Relaxed point defects in LuNb11O29 (P1)

Each is one defect in a periodic cell, named by the atoms that it adds and removes. Nearby atoms may have rearranged, and its site needn't be the most stable one. Unless it was free, the lattice is the bulk crystal's, which may come from another functional.

Nb in place of one O atom (Lu3Nb34O86, charge +3), loosely relaxed in r2SCAN:
123
Lattice="2.0903 11.34 0.0003 -9.2098 7.5588 -0.081 3.8508 -2.663 14.5332" pbc="T T T"
O -4.259 4.686 0.821
O -3.608 8.381 0.816
O -5.567 10.779 0.944
O -2.883 12.266 0.891
O -4.846 14.557 0.884
O -2.808 2.449 0.987
O -0.357 3.915 1.024
O -2.105 6.207 1
O -6.244 6.995 0.978
O -1.445 10.011 1.028
O 1.042 11.519 1.004
O 0.301 7.723 1.129
Nb -6.038 5.011 1.216
Nb -5.367 8.791 1.275
O -7.565 9.181 1.294
Nb -4.678 12.57 1.267
O -6.891 12.976 1.281
O -6.202 16.754 1.322
Nb -2.263 4.296 1.418
Nb -7.747 11.174 1.439
Nb -0.914 11.868 1.42
Nb -7.084 14.964 1.449
Nb -8.443 7.386 1.477
Nb -1.637 8.083 1.455
O -5.317 8.798 3.077
O -4.68 12.609 3.077
O -4.001 16.325 3.054
O -2.269 4.325 3.203
O -1.683 8.139 3.23
O -0.851 11.917 3.21
O 0.72 -0.146 3.339
O 1.434 3.628 3.304
O 2.208 7.385 3.316
O -6.226 7.003 5.035
O -2.666 2.507 5.142
O -4.26 4.696 5.095
O -1.965 6.304 5.106
O -1.274 10.068 5.115
O -5.515 10.777 5.059
O -4.804 14.566 5.119
Nb -3.951 16.354 5.05
O 1.645 1.638 5.246
O 2.361 5.419 5.249
O 0.361 7.763 5.247
Nb -5.35 8.796 5.235
O -2.851 12.243 5.182
Nb -4.647 12.568 5.202
O -0.336 3.997 5.337
Nb -2.219 4.497 5.316
O -3.56 8.469 5.256
O 3.063 9.198 5.262
O 1.062 11.539 5.322
Nb -0.818 12.036 5.301
Nb -1.528 8.265 5.4
Nb 0.799 -0.16 5.509
Nb 1.49 3.622 5.491
Nb 2.173 7.401 5.483
O -5.569 8.809 7.125
O -4.804 12.577 7.109
O -3.98 16.479 7.071
O -2.419 4.485 7.234
O 0.89 -0.187 7.335
O 1.621 3.599 7.305
O 2.239 7.407 7.307
O -1.518 8.227 7.316
O -0.848 11.97 7.288
Nb -4.023 16.436 8.877
O -3.553 8.569 8.984
Nb -5.34 8.844 9.047
Nb -4.679 12.648 9.014
Nb -2.154 4.551 9.088
Nb -0.883 11.972 9.122
O -2.836 12.573 9.054
O -4.824 14.614 9.121
O -4.301 4.488 9.153
O 2.369 5.477 9.242
O -6.124 7.005 9.246
Nb -1.561 8.261 9.232
O 3.112 9.235 9.206
O -5.475 10.824 9.172
O 1.661 1.667 9.283
O -0.306 4.085 9.279
Nb 0.768 -0.073 9.423
Nb 1.536 3.675 9.417
Nb 2.18 7.468 9.413
O 0.34 7.91 9.418
O 1.029 11.712 9.436
O -1.972 6.35 9.542
O -1.302 10.191 9.547
O -2.643 2.622 9.594
Nb -2.035 14.608 10.836
O -5.332 8.823 11.125
O -4.617 12.657 11.142
O 0.984 -0.308 11.215
O 1.689 3.647 11.232
O 2.41 7.432 11.22
O -2.118 8.32 11.227
O -1.641 12.582 11.342
O -3.548 15.874 11.275
O -0.814 3.872 12.564
O 0.636 11.594 12.805
Nb -2.534 4.333 12.938
Nb 3.691 1.242 13.012
Nb 4.344 5.006 13.035
Nb -1.829 8.145 12.998
O 3.042 -0.64 13.132
O -0.031 7.83 13.114
Nb -1.137 11.949 13.051
Nb 5.105 8.762 13.163
Lu 2.649 11.193 13.248
O 3.715 3.184 13.274
Lu 1.196 3.634 13.266
Lu 1.987 7.412 13.267
O 4.381 6.962 13.368
O -2.164 6.206 13.527
O 1.721 1.593 13.594
O 2.387 5.363 13.625
O -1.471 10.066 13.609
O -3.789 8.476 13.71
O 3.127 9.167 13.672
O -3.132 12.307 13.743
O -0.713 13.803 13.739
O -4.47 4.677 13.803

Nb in place of one O atom (Lu3Nb34O86, charge +5), loosely relaxed in r2SCAN:
123
Lattice="2.0903 11.34 0.0003 -9.2098 7.5588 -0.081 3.8508 -2.663 14.5332" pbc="T T T"
O -4.255 4.742 0.775
O -3.599 8.379 0.812
O -5.569 10.757 0.922
O -2.873 12.252 0.861
O -4.822 14.549 0.867
O -2.821 2.49 0.986
O -0.345 3.956 0.994
O -2.088 6.243 0.967
O -6.247 6.987 1.027
O 0.324 7.72 1.089
O -1.433 10.036 1.055
O 1.054 11.58 1.052
Nb -6.032 5.008 1.235
Nb -4.663 12.548 1.158
Nb -5.358 8.773 1.303
O -7.55 9.181 1.321
O -6.884 12.977 1.271
O -6.172 16.752 1.344
Nb -2.25 4.338 1.365
Nb -7.742 11.179 1.446
Nb -8.437 7.391 1.507
Nb -1.615 8.111 1.457
Nb -0.886 11.9 1.451
Nb -7.063 14.955 1.479
O -4.686 12.615 3.005
O -5.278 8.807 3.097
O -3.943 16.265 3.063
O -2.251 4.356 3.163
O -1.646 8.125 3.237
O -0.852 11.912 3.234
O 1.437 3.649 3.31
O 2.218 7.383 3.341
O 0.717 -0.149 3.37
O -6.193 7.003 5.046
O -5.497 10.784 5.036
Nb -4.628 12.576 4.993
O -2.66 2.491 5.094
O -4.226 4.705 5.121
O -1.939 6.284 5.133
O -2.855 12.248 5.132
O -4.776 14.564 5.141
Nb -3.911 16.36 5.06
Nb -2.17 4.473 5.2
Nb -5.318 8.795 5.249
O -1.277 10.071 5.153
O 1.665 1.64 5.263
O -0.307 3.992 5.34
O 2.398 5.424 5.264
O 0.394 7.779 5.263
O -3.537 8.455 5.287
O 3.101 9.199 5.293
Nb -1.492 8.26 5.385
O 1.069 11.538 5.397
Nb -0.809 12.034 5.357
Nb 0.813 -0.156 5.522
Nb 1.532 3.622 5.501
Nb 2.205 7.407 5.52
O -4.743 12.524 7.043
O -5.567 8.867 7.142
O -3.937 16.478 7.095
O -2.411 4.318 7.184
O 1.665 3.633 7.32
O 2.25 7.406 7.345
O -1.497 8.124 7.316
O -0.952 12.022 7.323
O 0.945 -0.187 7.355
Nb -4.762 12.643 8.829
Nb -4.096 16.483 8.884
Nb -2.238 4.378 8.98
O -3.562 8.539 8.982
Nb -5.335 8.867 9.056
O -2.841 12.793 9.126
O -4.81 14.622 9.109
O 2.41 5.473 9.236
Nb -1.601 8.111 9.204
O 3.089 9.246 9.217
Nb -0.926 11.903 9.171
O 1.652 1.7 9.297
O -0.373 4.005 9.263
O -4.369 4.406 9.319
O -6.136 7.027 9.251
O -5.432 10.853 9.259
Nb 0.734 -0.034 9.409
Nb 1.478 3.678 9.421
O -1.344 10.116 9.448
O 0.987 11.735 9.409
O -2.1 6.206 9.461
Nb 2.162 7.47 9.456
O 0.308 7.808 9.483
O -2.755 2.617 9.744
Nb -2.588 14.255 10.662
O -5.332 8.816 11.118
O 0.961 -0.294 11.189
O 1.664 3.727 11.225
O -2.121 8.202 11.212
O 2.446 7.411 11.25
O -1.664 12.347 11.312
O -4.219 13.093 11.265
O -3.72 15.851 11.303
O -0.876 3.974 12.45
O 0.663 11.616 12.827
Nb -2.597 4.256 12.943
Nb 3.711 1.315 13.004
Nb -1.856 8.044 12.986
Nb -1.116 11.889 13.043
O 3.037 -0.579 13.137
O 3.8 3.274 13.117
Nb 4.41 5.115 13.121
O -0.054 7.786 13.127
Nb 5.09 8.825 13.191
Lu 2.692 11.247 13.238
Lu 1.128 3.728 13.253
Lu 1.982 7.456 13.305
O -2.206 6.126 13.513
O 4.378 7.023 13.534
O 1.742 1.686 13.571
O 2.41 5.397 13.624
O -1.45 10.024 13.596
O -3.78 8.495 13.704
O 3.127 9.215 13.676
O -0.709 13.812 13.703
O -4.482 4.705 13.82
O -3.077 12.344 13.783

Nb in place of one O atom (Lu3Nb34O86, charge +7), loosely relaxed in r2SCAN:
123
Lattice="2.0903 11.34 0.0003 -9.2098 7.5588 -0.081 3.8508 -2.663 14.5332" pbc="T T T"
O -4.237 4.6 0.773
O -2.795 12.308 0.841
O -2.148 6.251 0.938
O -6.044 6.994 0.882
O -3.548 8.509 0.914
O -4.82 14.564 0.891
O -2.712 2.46 0.987
O -0.308 3.977 0.964
O -1.369 10.027 1.046
O -5.537 10.829 1.003
O 1.131 11.552 0.961
O 0.347 7.708 1.05
Nb -4.587 12.581 1.135
Nb -2.217 4.333 1.35
O -7.485 9.161 1.308
O -6.881 13.007 1.321
Nb -3.898 16.284 1.251
O -6.09 16.797 1.315
Nb -5.294 8.888 1.392
Nb -0.821 11.877 1.441
Nb -8.418 7.413 1.522
Nb -1.594 8.097 1.457
Nb -7.714 11.209 1.45
Nb -7.038 14.981 1.49
O -4.619 12.652 2.975
O -2.215 4.383 3.149
O -5.997 5.03 3.062
O -1.577 8.104 3.243
O -5.307 8.774 3.17
O -0.785 11.887 3.221
O 1.415 3.612 3.31
O 2.196 7.466 3.349
O 0.674 -0.118 3.362
Nb -4.623 12.582 4.94
O -2.677 2.504 5.041
O -5.505 10.786 5.005
O -4.231 4.724 5.132
O -6.203 7.018 5.094
O -4.77 14.574 5.096
Nb -3.915 16.379 5.079
Nb -2.177 4.491 5.174
O 2.385 5.435 5.218
O -1.947 6.298 5.152
O -1.277 10.092 5.153
O -2.858 12.255 5.162
O 1.651 1.649 5.304
O -3.535 8.48 5.317
Nb -5.319 8.809 5.301
O 3.097 9.215 5.284
O -0.311 4.006 5.353
O 0.406 7.79 5.359
Nb -1.488 8.283 5.361
O 1.067 11.554 5.415
Nb -0.804 12.062 5.352
Nb 1.521 3.634 5.489
Nb 2.221 7.416 5.536
Nb 0.806 -0.149 5.563
O -4.857 12.502 6.961
O -4 16.453 7.101
O -2.442 4.272 7.164
O -5.595 8.865 7.186
O 1.663 3.654 7.327
O -1.519 8.148 7.312
O -0.897 12.12 7.345
O 0.901 -0.219 7.393
O 2.389 7.4 7.366
Nb -4.955 12.542 8.727
Nb -4.124 16.485 8.889
Nb -2.351 4.399 8.952
O -3.602 8.464 9.017
O -2.957 12.683 9.008
O 2.33 5.464 9.148
Nb -5.373 8.818 9.093
Nb -1.647 8.135 9.169
Nb -0.919 11.908 9.174
O -4.641 14.518 9.209
O 1.6 1.667 9.319
O -0.521 3.83 9.303
O -4.406 4.464 9.295
O -6.2 7.01 9.285
O 3.072 9.191 9.271
O -5.461 10.796 9.257
Nb 1.331 3.614 9.362
O -2.087 6.19 9.426
Nb 2.082 7.449 9.45
O -1.38 10.136 9.402
Nb 0.7 -0.082 9.455
O 0.273 7.823 9.49
O 0.961 11.744 9.48
O -0.865 13.996 9.875
Nb -2.877 14.051 10.407
O 1.686 3.813 11.133
O -5.342 8.813 11.139
O 0.951 -0.305 11.231
O 2.431 7.309 11.226
O -2.076 8.243 11.208
O -3.765 15.757 11.24
O -1.806 12.382 11.3
O -4.324 12.975 11.294
O -0.851 4.046 12.487
O 0.614 11.57 12.727
Nb 3.719 1.245 13.029
Nb -1.799 8.215 12.981
Nb -1.127 11.987 13.011
O 3.079 -0.627 13.118
O 3.744 3.239 13.141
Nb 5.095 8.773 13.104
Lu 1.226 3.68 13.156
Nb 4.389 5.052 13.192
O -0.007 7.925 13.168
Lu 2.004 7.442 13.285
Lu 2.626 11.222 13.281
Nb -2.372 4.435 13.391
O -4.351 4.678 13.538
O 4.411 7.001 13.512
O 1.744 1.632 13.56
O 3.157 9.195 13.632
O -1.471 10.105 13.63
O 2.403 5.388 13.658
O -2.04 6.284 13.656
O -3.743 8.478 13.714
O -0.643 13.803 13.69
O -3.067 12.335 13.805

Nb in place of one O atom (Lu3Nb34O86, charge -1), loosely relaxed in r2SCAN:
123
Lattice="2.0903 11.34 0.0003 -9.2098 7.5588 -0.081 3.8508 -2.663 14.5332" pbc="T T T"
O -3.439 8.673 0.821
O -2.83 12.008 0.839
O -4.24 4.704 0.891
O -6.216 7.007 0.945
O -2.804 2.464 1.02
O -2.1 6.262 1.032
Nb -5.279 8.983 1.029
O -1.164 9.986 1.032
Nb -4.661 12.389 1.041
O -4.822 14.573 0.952
O 0.412 7.684 1.084
O -7.508 9.206 1.148
O 1.124 11.584 1.067
O -6.815 12.97 1.137
Nb -7.574 11.161 1.193
O -0.343 3.982 1.265
Nb -6.009 5.02 1.275
O -6.189 16.773 1.28
Nb -8.346 7.41 1.414
Nb -0.83 11.882 1.437
Nb -6.948 14.94 1.431
Nb -2.209 4.315 1.473
Nb -1.514 8.095 1.45
O -5.343 8.777 3.07
Nb -5.597 10.801 3.101
O -4.654 12.603 3.087
O -3.97 16.353 3.107
O -1.608 8.126 3.226
O -7.547 11.162 3.227
O -0.904 11.922 3.216
O 0.856 -0.093 3.284
O -2.393 4.362 3.253
O 2.238 7.317 3.297
O -2.032 6.292 5.141
O -6.285 6.976 5.066
O -1.279 10.05 5.11
O -4.882 14.595 5.099
O 1.625 1.66 5.234
O -2.722 2.5 5.154
O -0.389 3.983 5.166
O 0.335 7.717 5.204
O -3.571 8.487 5.215
Nb -5.377 8.728 5.178
O 2.967 9.205 5.208
O 1.036 11.558 5.211
O -2.885 12.214 5.181
Nb -4.658 12.638 5.208
Nb -4.007 16.359 5.201
O -4.304 4.684 5.261
O 2.327 5.4 5.265
O -5.528 10.777 5.296
Nb -2.293 4.472 5.368
Nb -1.549 8.24 5.403
Nb -0.866 12.016 5.374
Nb 0.749 -0.155 5.458
Nb 1.391 3.631 5.503
Nb 2.14 7.397 5.495
O -5.623 8.7 7.085
O -4.802 12.727 7.131
O -4.212 16.4 7.109
O 0.817 -0.175 7.275
O 1.393 3.643 7.316
O -2.215 4.395 7.269
O 2.181 7.398 7.312
O -1.532 8.183 7.282
O -0.901 11.925 7.26
O -3.616 8.489 8.897
O -4.311 4.689 8.976
Nb -5.407 8.794 8.963
O -2.92 12.209 9.044
Nb -4.708 12.584 9.025
Nb -4.013 16.359 9.026
O -5.556 10.782 9.063
O 1.597 1.647 9.198
Nb -2.297 4.475 9.188
O -6.251 6.99 9.163
Nb -1.619 8.261 9.231
Nb -0.912 12.031 9.19
O -4.853 14.57 9.181
O 2.3 5.418 9.258
O 2.98 9.202 9.251
O 1 11.561 9.349
Nb 0.737 -0.153 9.404
Nb 1.429 3.619 9.444
O 0.289 7.752 9.446
O -0.568 13.833 9.406
O -0.403 3.991 9.47
O -1.957 6.273 9.455
Nb 2.125 7.404 9.472
O -1.217 10.048 9.476
O -5.379 8.816 11.066
O -4.673 12.566 11.137
O -3.962 16.359 11.132
O 0.953 -0.15 11.219
O 1.704 3.531 11.248
O -2.834 4.422 11.228
O -2.319 8.277 11.163
O -1.365 12.041 11.241
O 2.385 7.36 11.279
O 0.022 7.805 12.749
Nb 3.683 1.283 12.947
Nb -1.758 8.142 12.902
O -0.664 4.071 13.036
Nb -2.475 4.344 12.992
Nb 4.434 5.048 13.031
Nb 5.124 8.823 13.025
Nb -1.063 11.949 13.015
O 0.727 11.575 13.12
O 3.072 -0.557 13.267
O 3.778 3.207 13.299
Lu 1.335 3.668 13.302
O 4.497 6.988 13.301
Lu 1.981 7.446 13.348
Lu 2.744 11.219 13.281
O 2.488 5.407 13.635
O -2.078 6.272 13.561
O -3.788 8.508 13.626
O 3.175 9.178 13.629
O -1.381 9.998 13.563
O -0.712 13.819 13.63
O 1.782 1.63 13.66
O -4.424 4.745 13.685
O -3.029 12.267 13.686

Nb in place of one O atom (Lu3Nb34O86, charge +2, atomic moments summing to 0.8 μB), loosely relaxed in r2SCAN:
123
Lattice="2.0903 11.34 0.0003 -9.2098 7.5588 -0.081 3.8508 -2.663 14.5332" pbc="T T T"
O -4.341 4.728 0.852
O -3.471 8.554 0.9
O -2.817 12.124 0.905
O -2.818 2.471 0.989
O -2.103 6.25 0.998
O -6.29 7.025 1.004
O 0.389 7.714 1.028
Nb -5.285 8.832 1.032
O -1.258 10.004 1.013
O 1.095 11.567 1.037
O -4.894 14.584 1.033
Nb -7.883 11.226 1.143
Nb -4.597 12.551 1.051
O -0.466 3.994 1.195
O -7.611 9.286 1.204
O -6.943 12.943 1.21
Nb -4.033 16.388 1.335
O -6.211 16.779 1.294
Nb -8.393 7.444 1.439
Nb -1.52 8.094 1.431
Nb -0.825 11.88 1.441
Nb -7.012 14.939 1.448
Nb -2.466 4.357 1.453
Nb -5.506 10.768 2.937
O -5.353 8.725 3.046
O -7.368 11.121 3.09
O -4.625 12.587 3.07
O -3.957 16.366 3.131
O -2.475 4.377 3.219
O -1.532 8.109 3.203
O -0.85 11.918 3.211
O 0.828 -0.083 3.299
O 2.179 7.337 3.305
O -0.317 3.967 5.045
O -2.629 2.496 5.111
O -1.937 6.268 5.102
O -6.245 6.962 5.082
O -3.543 8.415 5.098
O -1.284 10.065 5.075
O -5.403 10.76 5.074
O -4.843 14.589 5.063
O 1.695 1.664 5.209
O 2.38 5.375 5.217
Nb -5.332 8.686 5.184
O 3.015 9.199 5.218
O -2.836 12.288 5.155
O -4.248 4.685 5.27
O 0.372 7.749 5.267
Nb -1.516 8.247 5.334
O 1.07 11.53 5.254
Nb -4.609 12.663 5.289
Nb -3.957 16.347 5.274
Nb -2.239 4.467 5.371
Nb -0.823 12.026 5.364
Nb 0.784 -0.161 5.474
Nb 1.429 3.628 5.497
Nb 2.18 7.394 5.486
O -5.497 8.765 7.066
O -4.789 12.669 7.134
O -4.185 16.365 7.134
O -2.149 4.381 7.249
O -1.629 8.198 7.22
O -0.901 11.946 7.248
O 0.893 -0.163 7.282
O 1.427 3.641 7.291
O 2.287 7.352 7.291
O -4.28 4.669 8.978
O -3.6 8.466 9.041
Nb -5.381 8.787 8.976
O -6.208 6.984 9.143
Nb -1.566 8.256 9.121
O -5.525 10.777 9.083
O -2.9 12.223 9.06
Nb -4.674 12.569 9.1
Nb -3.969 16.346 9.074
O 1.635 1.641 9.183
Nb -2.252 4.474 9.171
O 3.021 9.193 9.247
Nb -0.866 12.028 9.16
O -4.824 14.551 9.205
O 2.33 5.403 9.257
O 0.323 7.749 9.285
O 1.027 11.534 9.34
Nb 0.766 -0.165 9.395
O -2.628 2.488 9.405
Nb 1.459 3.609 9.443
O -1.947 6.277 9.42
Nb 2.152 7.393 9.417
O -1.23 10.046 9.428
O -0.37 3.989 9.457
O -5.429 8.829 11.074
O -3.948 16.373 11.147
O 0.985 -0.14 11.214
O -2.811 4.431 11.212
O 2.269 7.376 11.246
O -2.059 8.226 11.181
O -1.354 12.024 11.223
O -4.68 12.541 11.16
O 1.708 3.519 11.251
Nb 3.578 1.301 12.932
Nb -1.842 8.159 12.947
Nb -2.539 4.347 12.978
Nb 5.107 8.832 13.04
Nb -1.121 11.969 12.993
Nb 4.411 5.045 13.057
O -0.716 4.202 13.158
Lu 2.676 11.203 13.249
O 0.632 11.462 13.224
O 3.081 -0.546 13.311
O 3.773 3.192 13.344
Lu 1.275 3.7 13.277
O 4.487 6.986 13.289
Lu 1.99 7.448 13.304
O -0.067 7.819 13.306
O 1.696 1.641 13.607
O 2.463 5.409 13.623
O -2.216 6.31 13.642
O 3.161 9.183 13.614
O -0.734 13.818 13.607
O -4.443 4.745 13.71
O -3.814 8.52 13.682
O -1.518 10.009 13.662
O -3.046 12.262 13.71

Nb in place of one O atom (Lu3Nb34O86, charge +6, atomic moments summing to 0.8 μB), loosely relaxed in r2SCAN:
123
Lattice="2.0903 11.34 0.0003 -9.2098 7.5588 -0.081 3.8508 -2.663 14.5332" pbc="T T T"
O -4.248 4.646 0.784
O -6.132 6.993 0.824
O -2.849 12.281 0.845
O -3.574 8.461 0.879
O -4.829 14.561 0.916
O -2.771 2.468 0.99
O -0.322 3.964 0.97
O -2.133 6.244 0.958
O -5.548 10.798 0.963
O 1.065 11.56 1.048
O 0.338 7.706 1.069
O -1.411 10.025 1.056
Nb -4.634 12.575 1.161
Nb -3.921 16.311 1.216
Nb -2.232 4.323 1.35
Nb -5.328 8.84 1.344
O -7.513 9.173 1.31
O -6.877 12.991 1.306
O -6.14 16.78 1.326
Nb -7.725 11.191 1.445
Nb -8.446 7.406 1.498
Nb -1.599 8.097 1.455
Nb -0.886 11.884 1.46
Nb -7.047 14.974 1.489
O -6.032 5.06 3.042
O -4.639 12.617 3.004
O -2.218 4.358 3.149
O -5.315 8.768 3.13
O -1.586 8.121 3.243
O -0.873 11.902 3.242
O 1.423 3.628 3.308
O 0.742 -0.131 3.359
O 2.194 7.431 3.351
O -5.504 10.79 5.023
Nb -4.625 12.583 4.977
Nb -3.916 16.382 5.038
O -2.673 2.506 5.068
O -4.233 4.719 5.102
O -1.952 6.297 5.121
O -6.199 7.02 5.09
O -4.768 14.576 5.09
Nb -2.177 4.487 5.172
O 2.392 5.437 5.232
O -1.267 10.084 5.188
O -2.86 12.25 5.183
O 1.654 1.654 5.296
O -0.311 4.009 5.343
O -3.534 8.482 5.295
Nb -5.319 8.809 5.279
O 3.096 9.212 5.281
O 0.407 7.785 5.353
Nb -1.489 8.272 5.363
O 1.068 11.555 5.372
Nb -0.809 12.06 5.374
Nb 0.805 -0.146 5.531
Nb 1.523 3.637 5.489
Nb 2.223 7.416 5.535
O -4.828 12.54 7.009
O -3.983 16.452 7.075
O -2.433 4.318 7.163
O -5.576 8.874 7.167
O 1.66 3.672 7.32
O -1.53 8.081 7.31
O -0.897 12.113 7.346
O 0.892 -0.209 7.37
O 2.385 7.394 7.365
Nb -4.855 12.563 8.787
Nb -4.105 16.498 8.857
Nb -2.305 4.395 8.956
O -3.583 8.493 9.003
Nb -5.357 8.836 9.082
O -2.915 12.622 9.069
O 2.389 5.479 9.203
O -6.185 7.029 9.249
Nb -1.634 8.094 9.174
O 3.09 9.2 9.231
O -5.479 10.812 9.249
Nb -0.923 11.875 9.187
O -4.589 14.554 9.245
O 1.612 1.683 9.307
O -0.462 3.894 9.279
O -4.379 4.512 9.297
Nb 0.712 -0.061 9.426
Nb 1.396 3.645 9.379
O -1.31 10.087 9.365
O -2.086 6.183 9.493
Nb 2.111 7.455 9.456
O 0.288 7.777 9.486
O 0.975 11.766 9.475
O -0.82 14.009 9.816
Nb -2.78 14.148 10.451
O -5.34 8.809 11.127
O 0.958 -0.326 11.201
O 1.675 3.789 11.165
O 2.459 7.382 11.237
O -2.093 8.283 11.197
O -1.717 12.3 11.254
O -4.285 12.989 11.274
O -3.677 15.808 11.331
O -0.835 3.994 12.518
O 0.638 11.58 12.776
Nb 3.715 1.268 13.021
Nb -1.81 8.192 12.97
Nb -1.122 11.963 12.995
O 3.044 -0.6 13.131
O 3.742 3.25 13.131
O -0.027 7.842 13.116
Lu 1.217 3.69 13.199
Nb -2.447 4.398 13.234
Nb 4.406 5.074 13.152
Nb 5.09 8.792 13.174
Lu 1.998 7.44 13.292
Lu 2.66 11.219 13.251
O 4.384 6.997 13.525
O 1.74 1.643 13.573
O -2.126 6.249 13.571
O -1.452 10.079 13.619
O 2.41 5.389 13.654
O -3.757 8.491 13.705
O 3.13 9.197 13.674
O -0.681 13.785 13.7
O -4.449 4.719 13.764
O -3.067 12.316 13.791

Nb in place of one Lu atom (Lu2Nb34O87, charge +2), loosely relaxed in r2SCAN:
123
Lattice="2.0903 11.34 0.0003 -9.2098 7.5588 -0.081 3.8508 -2.663 14.5332" pbc="T T T"
O -2.118 6.253 0.854
O -2.719 2.477 0.983
O -0.348 4.002 0.958
O -4.27 4.643 1.025
O -6.224 7.01 0.987
O 0.337 7.723 0.966
O -3.554 8.516 1.022
O -1.333 9.994 0.984
O -5.57 10.804 0.974
O 1.085 11.525 0.992
O -2.848 12.246 0.975
O -4.876 14.572 0.98
O -7.586 9.216 1.239
O -6.193 16.769 1.242
Nb -5.356 8.822 1.315
Nb -4.65 12.585 1.28
O -6.911 12.992 1.267
Nb -3.972 16.351 1.318
Nb -2.288 4.348 1.43
Nb -8.42 7.409 1.431
Nb -1.594 8.096 1.439
Nb -7.756 11.199 1.401
Nb -0.87 11.885 1.419
Nb -7.062 14.972 1.424
O -5.455 8.818 3.115
O -4.73 12.592 3.083
O -4.06 16.379 3.119
O -2.207 4.405 3.195
O -1.546 8.057 3.204
O -0.83 11.894 3.188
O 0.77 -0.147 3.29
O 1.414 3.624 3.274
O 2.121 7.433 3.284
O -2.68 2.497 5.062
O -4.278 4.679 5.128
O -1.995 6.274 5.146
O -6.237 7 5.096
O -3.585 8.464 5.144
O -1.299 10.06 5.083
O -5.552 10.783 5.06
O -2.886 12.248 5.137
O -4.85 14.558 5.079
O 1.617 1.656 5.219
O 2.309 5.409 5.199
Nb -5.373 8.797 5.233
Nb -4.676 12.571 5.217
Nb -3.985 16.354 5.236
O -0.356 3.974 5.259
O 0.341 7.761 5.287
O 3.021 9.198 5.259
O 1.04 11.524 5.277
Nb 1.444 3.622 5.394
Nb -2.28 4.462 5.363
Nb -1.562 8.25 5.383
Nb -0.862 12.023 5.364
Nb 0.762 -0.159 5.474
Nb 2.151 7.397 5.471
O -5.546 8.86 7.123
O -4.855 12.582 7.111
O -4.086 16.368 7.133
O -0.914 11.992 7.25
O 0.903 -0.129 7.288
O 1.53 3.613 7.286
O -2.283 4.372 7.264
O 2.276 7.324 7.284
O -1.619 8.202 7.262
O -3.6 8.44 9.041
Nb -5.373 8.785 9.047
O -2.899 12.232 9.03
Nb -4.676 12.565 9.037
O -4.283 4.676 9.134
Nb -3.99 16.348 9.06
Nb 1.441 3.615 9.226
Nb -2.289 4.471 9.164
O -6.214 6.991 9.158
Nb -1.576 8.259 9.188
O 3.032 9.188 9.189
O -5.535 10.772 9.19
Nb -0.879 12.038 9.176
O -4.816 14.545 9.158
O 1.622 1.656 9.284
O 2.316 5.391 9.278
O 0.322 7.767 9.323
O 1.013 11.524 9.316
Nb 0.748 -0.176 9.381
O -0.35 3.973 9.391
O -1.92 6.256 9.436
Nb 2.146 7.399 9.381
O -1.24 10.054 9.433
O -2.611 2.491 9.46
O -5.336 8.795 11.148
O -4.634 12.569 11.145
O 0.96 -0.217 11.195
O 2.367 7.377 11.194
O -2.059 8.225 11.236
O -1.36 12.002 11.233
O -4.005 16.363 11.167
O 1.616 3.599 11.302
O -2.611 4.423 11.308
Nb 3.741 1.259 13.031
Nb 4.444 5.047 13.027
Nb -1.759 8.16 13.007
Nb -1.071 11.918 13.003
Nb 1.398 3.649 13.105
Nb -2.43 4.363 13.072
O 0.036 7.859 13.146
Nb 5.115 8.827 13.054
O -0.436 3.994 13.238
Lu 2.038 7.438 13.236
Lu 2.731 11.217 13.237
O 0.712 11.555 13.152
O 3.036 -0.54 13.287
O 3.68 3.227 13.262
O 4.425 6.978 13.287
O 1.674 1.732 13.536
O 2.344 5.338 13.532
O -4.386 4.716 13.642
O 3.154 9.186 13.633
O -1.451 10.042 13.649
O -2.029 6.216 13.655
O -3.74 8.488 13.682
O -3.038 12.295 13.682
O -0.628 13.825 13.652
